Relaxed structures: amorphous SiO2/HfO2 with an oxide layer of 75% Eu and 25% P

Each slab has the added oxide between SiO2 below and HfO2 above. Learned potentials melted, quenched and relaxed it. DFT then relaxed only its middle, for up to 12 steps.

A slab (Eu6Hf24O110P2Si24), relaxed in r2SCAN:
166
Lattice="10.5 0 0 0 10.5 0 0 0 30" pbc="T T F"
O 0.84 8.941 5.402
O 9.098 7.178 5.645
O 5.346 7.885 5.721
O 3.725 9.862 5.665
O 8.989 4.465 5.907
O 6.382 10.398 5.856
O 1.665 0.791 5.969
O 8.192 1.866 6.062
O 2.261 3.598 6.133
O 4.191 5.452 6.098
O 6.791 5.821 6.122
Si 2.143 9.735 6.106
Si 9.937 8.491 6.181
Si 5.168 9.394 6.289
O 8.937 9.77 6.271
Si 8.383 5.905 6.391
Si 5.375 6.476 6.52
Si 7.77 0.373 6.57
Si 1.586 2.216 6.731
Si 9.028 3.075 6.759
O 0.037 2.566 6.937
Si 2.922 4.879 6.925
O 1.899 6.135 7.164
O 2.336 8.826 7.468
O 10.449 7.977 7.636
Si 1.474 7.513 7.944
O 5.347 9.317 7.918
O 8.534 5.994 8.017
O 2.355 1.893 8.118
O 5.153 6.781 8.117
O 7.542 0.557 8.165
O 8.458 3.424 8.257
O 3.437 4.273 8.356
Si 5.214 8.133 9.032
Si 8.52 4.809 9.127
Si 2.932 2.97 9.171
O 1.707 7.268 9.514
Si 8.153 0.462 9.625
O 6.55 7.795 9.833
O 9.586 1.194 9.889
O 9.905 4.772 9.97
O 3.979 8.525 9.97
O 8.5 9.463 10.034
O 1.725 3.61 10.079
O 4.074 2.45 10.212
O 7.334 4.807 10.24
O 7.001 1.02 10.604
Si 2.775 7.684 10.665
O 1.637 0.783 10.775
Si 7.713 8.287 10.796
Si 0.489 4.128 10.975
Si 0.1 1.291 11.126
O 8.871 7.297 11.226
O 3.387 6.482 11.464
O 1.958 8.727 11.648
O 10.467 2.759 11.736
Si 4.396 2.805 11.782
Si 6.989 4.441 11.803
O 5.355 4.16 11.864
Si 1.673 10.236 12.035
Si 6.928 1.522 12.125
O 6.817 8.858 12.066
O 7.596 2.966 12.2
O 0.73 5.165 12.195
O 0.043 0.146 12.403
O 5.314 1.574 12.502
O 3.118 3.038 12.68
O 7.659 5.426 12.876
Eu 9.535 6.499 13.013
O 7.717 0.536 13.148
Eu 2.961 5.228 13.121
O 2.371 0.159 13.419
Si 7.325 9.477 13.444
O 8.468 8.467 14.05
O 1.749 6.91 14.218
O 6.274 9.546 14.717
Eu 4.096 0.376 14.771
O 4.285 5.006 14.833
Eu 0.464 0.363 14.895
O 3.38 8.688 15.167
P 2.157 7.837 15.352
O 10.189 2.36 15.514
O 0.868 8.729 15.628
O 4.428 2.462 15.796
Si 4.902 4.063 15.927
O 6.52 4.111 16.047
Hf 7.599 8.497 15.994
O 9.012 10.225 16.012
O 2.378 0.936 16.227
O 6.53 6.94 16.419
O 9.105 7.003 16.389
O 2.144 7.036 16.702
P 10.402 3.106 16.801
Hf 7.674 5.411 16.862
O 1.337 3.561 17.005
O 9.421 4.25 16.965
Hf 3.067 2.433 17.395
O 4.22 4.339 17.439
Hf 0.276 7.451 17.353
Hf 8.559 0.473 17.76
O 7.396 9.293 17.854
O 10.073 2.031 17.979
O 7.177 1.766 18.084
O 10.497 9.097 18.401
O 4.445 1.994 18.828
O 7.218 5.422 18.769
O 0.263 6.033 18.777
O 4.972 9.272 18.995
O 1.875 2.227 19.274
Eu 4.918 5.484 19.326
O 8.521 0.109 19.794
O 3.11 7.113 19.797
Hf 6.795 9.186 19.837
Hf 6.884 2.181 19.99
Hf 0.006 2.26 20.035
O 8.648 3.142 20.104
O 8.402 7.881 20.148
O 3.155 4.376 20.161
Hf 1.728 5.755 20.211
Eu 8.841 5.567 20.292
Hf 9.972 9.126 20.287
Hf 3.491 2.192 20.486
Hf 3.856 8.897 20.472
O 5.739 3.697 20.672
O 3.317 0.27 20.763
O 0.36 0.438 20.803
O 6.107 0.453 20.771
O 0.45 4.112 20.778
O 0.525 7.446 20.849
O 5.637 7.66 20.781
O 1.993 2.191 22.378
O 7.242 2.202 22.369
O 1.995 5.696 22.376
O 7.245 5.688 22.369
O 1.991 9.193 22.377
O 7.239 9.189 22.369
O 4.715 2.195 22.564
O 9.967 2.195 22.564
O 4.718 5.693 22.562
O 9.97 5.696 22.569
O 4.714 9.195 22.565
O 9.965 9.195 22.563
Hf 0.584 0.444 22.86
Hf 5.831 0.445 22.852
Hf 0.587 3.944 22.86
Hf 5.838 3.944 22.855
Hf 0.586 7.445 22.862
Hf 5.834 7.444 22.852
Hf 3.253 2.192 23.96
Hf 8.5 2.194 23.953
Hf 3.255 5.692 23.958
Hf 8.499 5.692 23.956
Hf 3.249 9.192 23.96
Hf 8.498 9.192 23.953
O 1.958 0.443 24.331
O 7.208 0.445 24.318
O 1.964 3.946 24.33
O 7.211 3.946 24.331
O 1.961 7.446 24.333
O 7.209 7.441 24.321
O 4.401 0.444 24.384
O 9.648 0.444 24.382
O 4.405 3.943 24.382
O 9.652 3.942 24.384
O 4.403 7.442 24.381
O 9.65 7.445 24.385

A slab (Eu6Hf24O110P2Si24), relaxed in r2SCAN:
166
Lattice="10.5 0 0 0 10.5 0 0 0 30" pbc="T T F"
O 9.739 0.756 5.454
O 1.187 9.284 5.583
O 9.006 8.667 5.782
O 8.738 3.546 5.881
O 8.251 6.157 5.865
Si 10.173 9.781 6.04
O 2.245 6.961 6.24
O 3.973 8.956 6.183
O 6.047 0.08 6.299
Si 9.345 2.083 6.364
O 5.645 2.652 6.39
O 3.972 4.904 6.39
O 6.487 8.022 6.452
Si 2.411 8.58 6.455
Si 8.047 7.609 6.579
Si 8.325 4.835 6.802
O 3.032 2.526 6.908
Si 5.438 9.182 6.858
O 0.265 2.458 7.03
Si 4.377 3.445 7.022
Si 6.451 1.424 7.102
O 8.058 1.578 7.225
Si 2.793 5.747 7.169
O 1.712 4.614 7.641
O 6.914 4.845 7.649
Si 1.647 2.975 7.663
O 10.213 9.863 7.661
O 9.506 5.06 7.915
O 2.159 9.079 7.991
O 8.411 7.379 8.188
O 3.34 6.514 8.481
O 5.422 9.258 8.501
O 5.941 1.275 8.635
O 4.755 3.789 8.582
O 0.404 7.352 8.584
Si 0.667 8.96 8.605
Si 9.608 6.411 8.813
Si 6.05 4.673 9.03
O 1.731 2.239 9.092
Si 5.94 10.356 9.621
O 5.585 6.122 9.66
Si 3.986 6.423 9.918
O 0.632 9.683 9.967
O 7.027 3.941 10.077
O 7.483 10.315 10.184
O 9.395 6.198 10.405
Si 1.959 2.373 10.719
O 3.597 5.093 10.749
O 3.246 7.607 10.712
O 5.095 9.995 10.999
O 3.567 2.524 11.05
O 1.3 3.736 11.441
O 1.53 1.042 11.512
Si 0.669 10.176 11.464
Si 7.128 4.256 11.645
O 8.312 8.325 11.587
Si 8.193 9.932 11.614
Si 4.014 3.907 11.723
O 9.676 0.048 11.822
Si 8.738 6.8 11.799
O 7.408 5.801 12.045
Si 2.461 7.825 12.131
O 5.569 3.902 12.188
O 1.184 8.832 12.22
O 8.1 3.297 12.457
O 1.865 6.356 12.622
Si 4.914 9.502 12.658
Si 1.635 4.702 12.754
O 7.487 0.062 12.898
O 3.552 8.614 12.973
O 3.217 4.236 13.119
O 9.58 6.533 13.129
O 5.998 8.482 13.296
O 4.794 0.399 13.451
Eu 6.365 1.883 13.488
O 0.645 4.506 13.989
Eu 8.792 4.704 14.195
O 6.718 3.891 14.772
Eu 7.062 9.481 14.987
Eu 4.741 4.971 15.053
Eu 0.879 6.542 15.269
O 7.083 1.222 15.396
O 3.086 6.687 15.426
O 3.345 3.246 15.693
O 9.159 7.479 15.821
O 0.819 8.678 15.98
O 9.061 9.917 16.265
O 8.822 4.428 16.394
O 5.369 9.366 16.392
O 5.593 6.478 16.469
P 9.889 8.641 16.509
Hf 7.514 2.741 16.639
Hf 4.168 7.813 16.702
P 3.963 2.868 17.017
O 5.355 3.58 16.988
O 9.193 1.929 17.298
O 4.072 1.424 17.419
O 0.494 5.901 17.402
O 6.894 1.385 18.141
O 9.918 8.557 18.06
O 3.231 3.645 18.18
Hf 8.8 0.291 18.3
O 3.619 6.46 18.298
O 3.815 9.067 18.34
O 7.436 3.879 18.418
Hf 9.219 4.944 18.357
O 7.152 9.398 18.415
Hf 5.377 10.481 18.491
Eu 5.824 5.479 18.589
O 0.406 3.839 18.807
Hf 1.903 5.376 18.755
O 7.968 6.494 18.989
O 0.149 0.317 19.154
O 1.593 7.148 19.699
O 5.215 1.553 19.915
Hf 0.396 8.888 19.877
Hf 7.053 2.654 19.996
Hf 3.603 7.978 19.981
Hf 7.199 8.138 19.976
O 8.656 1.442 20.086
Hf 0.07 2.304 20.057
Hf 3.598 2.752 20.107
O 5.466 7.04 20.064
O 1.972 1.789 20.264
O 5.481 4.081 20.389
O 8.954 4.052 20.389
O 5.474 9.485 20.357
O 2.356 4.473 20.473
O 8.959 9.165 20.456
O 2.179 9.457 20.51
O 0.237 3.007 22.07
O 3.762 3.008 22.073
O 7.25 3.005 22.076
O 0.252 8.258 22.068
O 3.772 8.26 22.066
O 7.262 8.257 22.071
O 0.253 0.286 22.261
O 3.757 0.287 22.259
O 7.256 0.287 22.268
O 0.254 5.533 22.268
O 3.76 5.534 22.269
O 7.256 5.536 22.274
Hf 2.006 9.676 22.546
Hf 5.508 9.672 22.549
Hf 2.004 4.427 22.553
Hf 5.507 4.422 22.562
Hf 9.002 4.421 22.559
Hf 9.003 9.672 22.552
Hf 0.249 1.759 23.653
Hf 3.754 1.758 23.654
Hf 7.252 1.759 23.661
Hf 0.258 7.01 23.654
Hf 3.763 7.013 23.653
Hf 7.26 7.012 23.66
O 1.996 3.057 24.02
O 5.501 3.055 24.038
O 8.995 3.056 24.037
O 2.013 8.31 24.017
O 5.513 8.309 24.029
O 9.008 8.308 24.031
O 2.003 0.618 24.071
O 5.499 0.612 24.077
O 9.004 0.613 24.079
O 2.008 5.871 24.077
O 5.507 5.867 24.085
O 9.011 5.865 24.083

A slab (Eu6Hf24O110P2Si24), relaxed in r2SCAN:
166
Lattice="10.5 0 0 0 10.5 0 0 0 29" pbc="T T F"
O 8.508 2.124 5.304
O 8 7.351 5.315
O 0.157 7.94 5.272
O 2.84 7.321 5.354
O 0.565 1.267 5.459
O 5.884 2.443 5.544
O 5.411 6.386 5.519
O 2.162 9.77 5.468
O 3.276 1.653 5.675
O 7.429 4.682 5.672
O 9.048 9.944 5.67
Si 9.534 1 5.937
Si 1.643 8.293 5.851
Si 9.2 8.319 5.921
Si 7.337 3.072 5.978
Si 6.974 6.236 5.991
Si 1.981 0.748 6.084
Si 3.934 6.487 6.213
O 3.195 5.057 6.439
Si 4.66 1.943 6.494
O 4.979 0.571 7.309
O 1.437 8.235 7.448
O 9.583 1.3 7.541
O 9.196 7.953 7.524
O 7.467 2.858 7.586
O 4.41 3.12 7.583
O 7.012 6.582 7.592
O 1.915 0.639 7.729
Si 3.121 4.091 7.726
O 4.149 7.168 7.655
O 1.792 3.168 7.859
O 7.395 0.229 8.156
Si 8.22 1.629 8.344
Si 5.835 0.018 8.562
Si 8.152 7.243 8.552
Si 1.863 1.843 8.821
O 5.505 8.971 8.898
O 3.141 5.046 9.023
Si 4.318 7.904 9.047
Si 1.456 8.381 9.017
O 0.495 9.593 9.312
O 8.627 5.918 9.42
O 2.995 8.687 9.497
O 1.001 7.031 9.748
O 0.587 1.602 9.78
O 8.425 2.06 9.846
O 7.839 8.294 9.8
O 5.604 0.863 9.921
O 3.062 2.126 9.884
O 4.638 6.771 10.261
Si 0.298 0.164 10.496
Si 3.523 5.5 10.501
O 9.206 10.406 10.841
Si 8.64 5.438 10.984
Si 8.69 8.879 11.106
O 4.047 4.187 11.285
Si 8.391 2.372 11.428
Si 3.285 2.713 11.397
O 8.131 3.959 11.366
Si 0.73 6.796 11.378
O 10.027 8.044 11.395
Si 5.651 0.909 11.535
O 10.219 5.46 11.5
O 2.373 6.067 11.468
O 1.199 10.381 11.76
O 7.796 6.368 11.974
O 7.071 1.603 12.069
O 4.412 1.801 12.094
O 1.901 2.859 12.216
Eu 6.045 7.708 12.176
O 9.749 2.102 12.308
O 5.516 9.998 12.275
O 7.897 8.978 12.502
O 0.96 7.162 12.991
Si 0.629 2.435 13.201
Eu 0.133 9.561 13.517
O 4.936 6.835 13.769
Eu 2.836 6.114 13.917
Eu 9.731 5.889 13.953
O 0.264 3.741 14.124
O 1.048 1.191 14.156
Eu 6.34 0.067 14.45
O 1.753 8.898 14.754
O 5.855 3.945 14.909
O 2.914 4.161 14.934
O 8.095 5.015 14.915
O 4.686 9.308 14.951
O 8.749 10.264 15.115
O 4.808 1.373 15.384
O 9.702 7.986 15.4
O 7.177 8.453 15.414
O 0.867 5.911 15.517
Eu 2.805 0.217 15.55
P 6.941 4.583 15.796
Hf 5.209 7.566 15.803
P 8.569 8.94 15.888
Hf 4.313 3.164 15.984
O 3.278 6.982 15.985
Hf 1.175 3.922 16.084
O 6.317 5.853 16.409
Hf 1.488 7.731 16.412
O 7.439 3.469 16.742
O 2.494 2.419 16.781
O 10.448 2.76 17.202
O 1.824 9.622 17.197
O 8.634 9.078 17.403
O 5.165 8.421 17.557
O 4.873 3.783 17.697
O 1.62 4.715 17.936
O 8.954 5.06 18.124
Hf 8.793 3.07 18.29
O 1.54 7.49 18.396
O 8.311 1.183 18.795
Hf 1.657 2.736 18.86
O 2.007 0.903 19.118
Hf 1.721 9.505 19.231
Hf 5.149 4.625 19.408
O 3.832 6.224 19.425
O 6.44 6.291 19.388
Hf 5.133 7.862 19.365
Hf 8.52 9.89 19.352
Hf 1.684 5.871 19.553
Hf 8.426 5.813 19.748
O 10.418 3.239 19.814
O 7.098 3.824 19.826
O 10.32 9.196 19.837
O 3.241 3.609 19.891
O 6.927 8.825 19.902
O 10.332 6.34 20.049
O 3.432 8.809 19.954
O 1.644 4.845 21.539
O 8.642 4.846 21.534
O 5.141 4.852 21.536
O 1.645 10.094 21.538
O 5.142 10.101 21.534
O 8.639 10.097 21.535
O 1.642 2.317 21.73
O 5.141 2.324 21.729
O 8.643 2.32 21.73
O 1.641 7.566 21.732
O 5.142 7.574 21.735
O 8.642 7.569 21.725
Hf 3.391 3.437 22.02
Hf 6.892 3.438 22.017
Hf 10.393 3.433 22.02
Hf 3.39 8.686 22.022
Hf 6.892 8.688 22.018
Hf 10.392 8.683 22.017
Hf 1.641 0.847 23.122
Hf 8.64 0.848 23.12
Hf 5.141 0.851 23.119
Hf 1.641 6.097 23.123
Hf 5.141 6.1 23.123
Hf 8.641 6.099 23.117
O 3.391 1.996 23.546
O 6.89 1.998 23.544
O 10.391 1.995 23.549
O 3.393 4.805 23.495
O 6.892 4.806 23.491
O 10.392 4.803 23.491
O 3.389 7.246 23.55
O 6.895 7.248 23.545
O 10.389 7.246 23.546
O 3.393 10.055 23.495
O 6.892 10.056 23.493
O 10.39 10.053 23.489

A slab (Eu6Hf24O110P2Si24), relaxed in r2SCAN:
166
Lattice="10.5 0 0 0 10.5 0 0 0 30" pbc="T T F"
O 2.934 7.616 5.244
O 2.021 5.082 5.397
O 2.283 10.496 5.612
O 10.009 3.853 5.763
O 4.697 5.555 5.802
Si 3.159 6.142 5.928
O 1.854 2.555 6.017
O 7.084 4.106 6.018
Si 2.674 8.983 6.126
Si 1.091 3.98 6.196
O 6.705 0.15 6.376
Si 2.622 1.268 6.596
O 4.266 1.364 6.584
Si 8.585 3.684 6.609
O 9.384 10.019 6.573
Si 6.032 5.204 6.692
O 4.204 9.258 6.703
O 6.965 6.523 6.946
Si 5.177 0.056 6.983
O 8.49 2.088 6.953
O 1.292 8.655 6.957
Si 8.154 0.487 7.104
O 9.471 7.399 7.176
Si 10.236 8.835 7.369
O 2.877 6.383 7.515
O 1.141 4.42 7.762
O 8.774 4.814 7.79
Si 8.352 6.4 7.808
O 2.164 1.002 8.156
O 5.543 4.683 8.166
O 5.476 10.496 8.546
Si 2.068 5.465 8.578
O 8.065 0.122 8.682
O 10.206 9.215 8.949
O 4.061 2.511 9.301
O 8.14 6.87 9.337
Si 4.62 4.054 9.37
O 3.215 4.857 9.522
O 1.092 6.417 9.459
Si 2.903 1.367 9.568
Si 9.154 10.166 9.767
Si 5.163 10.214 10.128
O 3.549 0.027 10.2
O 9.835 0.913 10.524
O 1.8 1.803 10.671
O 5.519 4.273 10.717
O 5.367 8.695 10.727
Si 8.351 7.56 10.766
O 8.402 9.18 10.812
O 5.92 0.775 11.025
Si 0.59 6.155 10.972
O 0.317 4.636 11.307
O 9.829 7.168 11.37
Si 0.61 1.081 11.525
O 7.217 7.089 11.781
O 4.753 6.497 12.116
O 1.612 6.67 12.148
Si 5.754 7.803 12.05
Si 4.937 4.891 12.157
O 0.879 10.159 12.217
O 3.607 3.956 12.295
Eu 5.398 2.05 12.636
O 0.373 2.186 12.739
Eu 1.645 4.466 13.036
Eu 0.522 8.296 13.206
O 5.905 4.298 13.322
O 7.336 1.573 13.42
O 5.878 8.587 13.446
Si 0.375 1.994 14.366
O 1.703 1.141 14.719
O 4.283 2.126 14.697
O 3.443 5.31 14.694
O 9.319 8.014 14.708
O 9.511 1.35 14.926
Si 7.874 1.573 14.896
O 0.608 3.499 14.93
O 1.226 6.495 14.856
Eu 7.165 8.704 15.209
O 3.353 7.721 15.435
P 2.643 6.334 15.465
Si 3.094 1.432 15.572
Eu 5.456 4.17 15.559
O 7.414 2.87 15.797
O 7.208 0.397 15.851
O 6.868 6.343 15.949
O 3.515 10.375 15.938
O 1.214 8.887 16.214
Hf 10.19 7.579 16.433
Si 2.811 9.005 16.412
O 2.713 2.37 16.829
O 2.414 5.823 16.895
Eu 1.09 3.917 17.138
O 5.949 8.251 17.217
O 9.839 5.804 17.316
O 4.93 5.868 17.348
P 6.2 6.738 17.269
O 8.902 8.634 17.392
O 5.303 2.933 17.5
Hf 6.979 1.75 17.581
O 3.324 8.639 17.876
O 8.625 0.661 18.191
O 7.104 6.366 18.491
O 7.936 3.201 18.712
O 5.743 0.709 18.802
O 2.565 4.037 18.896
O 0.647 1.326 19.033
Hf 3.433 5.998 18.969
O 1.584 6.92 19.006
O 3.292 0.603 19.071
Hf 4.162 2.515 19.094
O 10.384 3.916 19.067
Hf 8.999 5.429 19.135
Hf 4.641 9.453 19.112
Hf 8.8 9.407 19.262
Hf 9.375 2.016 19.547
O 4.802 7.386 19.608
O 4.896 4.426 19.847
O 9.242 7.389 19.775
O 6.868 9.021 19.797
O 0.363 9.333 20.199
Hf 1.786 0.376 20.355
Hf 6.611 7.142 20.511
Hf 1.316 4.005 20.616
O 8.306 0.568 20.693
Hf 0.841 7.398 20.696
O 7.667 5.308 20.799
O 3.444 9.337 20.83
O 2.546 2.355 20.861
O 2.665 5.746 20.881
O 5.115 2.138 20.991
O 10.38 5.589 21.034
O 10.301 2.57 21.248
Hf 6.016 4.16 21.501
Hf 6.411 0.674 21.794
O 5.4 6.244 21.906
O 7.261 2.659 22.118
O 7.84 7.614 22.165
O 2.266 0.361 22.439
O 5.793 9.052 22.44
O 10.277 0.336 22.562
O 1.901 4.217 22.564
O 2.12 7.476 22.579
Hf 3.478 2.224 22.701
Hf 9.117 5.904 22.819
O 10.163 7.695 22.817
Hf 9.083 2.082 22.853
O 4.526 4.043 22.854
Hf 3.42 5.837 22.878
Hf 3.709 9.261 22.887
O 4.705 0.685 23.125
O 9.772 4 23.058
O 7.776 0.498 23.222
Hf 8.779 9.204 23.224
O 7.207 5.417 23.598
Hf 6.334 7.281 23.677
O 4.339 7.428 23.939
Hf 1.085 0.434 24.152
Hf 0.909 4.049 24.258
Hf 1.023 7.587 24.277
O 2.297 2.266 24.364
O 10.293 2.084 24.546
O 2.378 9.312 24.518
O 2.289 5.692 24.587
O 10.313 5.875 24.599
O 7.609 8.408 24.629
O 10.351 9.345 24.702

A slab (Eu6Hf24O110P2Si24), relaxed in r2SCAN:
166
Lattice="10.5 0 0 0 10.5 0 0 0 30" pbc="T T F"
O 0.076 7.246 5.351
O 2.615 6.814 5.527
O 3.907 4.44 5.931
O 7.717 6.801 5.88
O 5.443 2.107 6.018
O 1.752 9.341 5.993
O 6.523 4.466 6.068
Si 1.427 7.761 6.102
O 3.986 0.092 6.177
O 5.176 6.732 6.169
Si 9.23 7.217 6.28
Si 3.738 6.014 6.359
O 6.92 10.473 6.363
Si 5.208 3.607 6.494
O 9.103 8.836 6.466
Si 6.545 5.991 6.636
Si 5.449 0.635 6.697
Si 2.524 10.424 6.924
Si 8.323 10.082 7.133
O 1.488 1.186 7.15
O 9.348 0.839 7.335
O 9.539 5.99 7.324
O 10.342 3.313 7.364
O 1.266 7.563 7.719
Si 0.108 1.765 7.845
O 3.376 6.123 7.944
O 5.057 3.62 8.111
Si 10.142 4.735 8.145
O 5.37 0.556 8.316
O 6.45 5.825 8.287
O 2.964 9.984 8.443
O 7.96 9.428 8.56
Si 2.001 6.512 8.715
O 1.083 5.178 8.755
Si 5.653 4.68 9.174
Si 4.172 0.146 9.322
O 9.193 4.54 9.443
O 0.258 1.769 9.475
O 8.152 6.974 9.93
O 4.767 9.296 9.918
Si 8.248 8.634 9.975
O 4.434 5.22 10.092
O 2.558 7.008 10.151
O 6.553 3.937 10.258
O 3.813 1.099 10.58
Si 8.9 5.672 10.581
O 9.725 8.852 10.646
Si 3.941 6.501 10.9
Si 0.139 2.185 11.008
O 7.157 9.183 11.02
O 10.303 6.288 11.196
O 5.239 7.388 11.22
Si 5.588 8.968 11.24
O 0.878 3.403 11.607
O 9.687 1.253 11.832
Si 6.929 3.755 11.839
O 8.27 4.819 11.817
O 7.288 2.157 11.857
Si 10.066 7.845 11.919
Si 3.844 0.703 12.227
O 3.446 6.187 12.415
O 1.103 7.991 12.426
O 5.068 10.013 12.39
O 2.472 10.323 12.444
Si 8.344 1.385 12.842
Eu 1.264 5.291 12.864
O 8.889 7.613 12.933
O 6.148 4.311 13.103
O 4.098 1.912 13.191
Si 1.856 9.137 13.403
O 8.033 0.048 13.623
Si 4.124 6.958 13.802
O 5.64 7.463 13.83
O 8.725 2.592 13.896
O 3.13 8.268 13.975
Eu 8.058 5.845 14.168
O 10.411 5.594 14.38
O 0.722 9.654 14.356
O 3.652 5.752 14.782
Eu 5.994 9.665 14.835
Eu 4.832 3.337 15.022
O 6.593 1.868 15.148
P 7.966 2.569 15.342
O 7.721 4.034 15.612
Eu 9.553 10.181 15.691
O 4.478 10.464 16.13
O 8.909 1.787 16.21
O 3.372 2.173 16.239
O 8.441 6.583 16.162
O 7.588 9.167 16.171
Eu 0.235 6.429 16.636
O 5.289 7.531 16.577
O 2.079 0.062 16.807
Hf 3.674 6.311 16.831
P 3.43 0.795 16.872
O 4.892 4.556 16.946
O 2.071 4.982 17.003
O 2.142 7.667 17.014
Hf 7.139 7.486 17.277
O 10.186 8.756 17.291
Hf 1.53 9.217 18.263
O 3.755 0.861 18.389
O 6.736 5.902 18.595
O 7.653 0.389 18.698
O 0.282 5.718 18.734
O 0.213 0.362 18.772
O 3.764 6.005 18.843
Hf 5.349 4.443 18.92
Hf 2.022 4.585 18.977
O 8.003 7.998 19.058
Hf 9.1 9.685 19.119
O 6.257 2.824 19.305
O 1.113 2.979 19.413
O 2.839 8.589 19.603
O 3.672 3.464 19.7
O 0.21 8.463 19.821
Hf 3.756 1.528 20.307
Hf 7.326 1.523 20.281
Hf 0.14 1.634 20.38
O 8.956 2.626 20.406
Hf 7.062 6.782 20.416
O 5.592 8.106 20.436
Hf 0.142 6.667 20.452
Hf 3.882 7.235 20.479
O 1.97 5.772 20.812
O 9.015 0.085 20.92
O 2.039 0.694 20.903
O 5.441 0.676 20.915
O 5.467 5.514 20.852
O 8.886 5.914 20.927
O 0.226 1.638 22.549
O 3.716 1.637 22.549
O 7.223 1.633 22.546
O 0.229 6.885 22.53
O 3.712 6.886 22.531
O 7.222 6.879 22.528
O 0.224 4.356 22.742
O 3.724 4.356 22.742
O 7.224 4.351 22.732
O 0.227 9.61 22.732
O 3.722 9.61 22.732
O 7.224 9.606 22.725
Hf 1.974 0.229 23.029
Hf 5.474 0.223 23.024
Hf 8.976 0.223 23.025
Hf 1.974 5.473 23.02
Hf 5.475 5.467 23.016
Hf 8.974 5.466 23.015
Hf 0.224 2.886 24.136
Hf 3.724 2.886 24.135
Hf 7.224 2.884 24.132
Hf 0.226 8.133 24.116
Hf 3.722 8.134 24.117
Hf 7.224 8.132 24.111
O 1.973 1.59 24.511
O 5.474 1.588 24.502
O 8.974 1.586 24.504
O 1.972 6.84 24.495
O 5.472 6.839 24.482
O 8.975 6.836 24.483
O 1.974 9.283 24.548
O 5.476 9.279 24.543
O 8.973 9.276 24.541
O 1.974 4.035 24.555
O 5.477 4.032 24.554
O 8.97 4.031 24.553
